Relaxed crystal structures

Ni2BiTe (P-6m2), relaxed in PBEsol:
{"group": "P-6m2", "cell": {"a": 4.034, "c": 5.179}, "sites": [["Ni", "2g", 0, 0, 0.258], ["Bi", "1c", "1/3", "2/3", 0], ["Te", "1f", "2/3", "1/3", 0.5]]}

Nd4Cu3Bi8 (P-4m2), relaxed in r2SCAN+rVV10:
{"group": "P-4m2", "cell": {"a": 4.523, "c": 19.635}, "sites": [["Nd", "2g", 0, 0.5, 0.1209], ["Nd", "2g", 0, 0.5, 0.6138], ["Cu", "1a", 0, 0, 0], ["Cu", "1b", 0.5, 0.5, 0], ["Cu", "1c", 0.5, 0.5, 0.5], ["Bi", "2e", 0, 0, 0.2522], ["Bi", "2f", 0.5, 0.5, 0.2535], ["Bi", "2g", 0, 0.5, 0.4297], ["Bi", "2g", 0, 0.5, 0.9217]]}

AcHgBi2 (P4/nmm), relaxed in PBEsol:
{"group": "P4/nmm", "origin": 2, "cell": {"a": 4.873, "c": 10.138}, "sites": [["Ac", "2c", 0.25, 0.25, 0.2569], ["Hg", "2b", 0.75, 0.25, 0.5], ["Bi", "2a", 0.75, 0.25, 0], ["Bi", "2c", 0.25, 0.25, 0.7086]]}
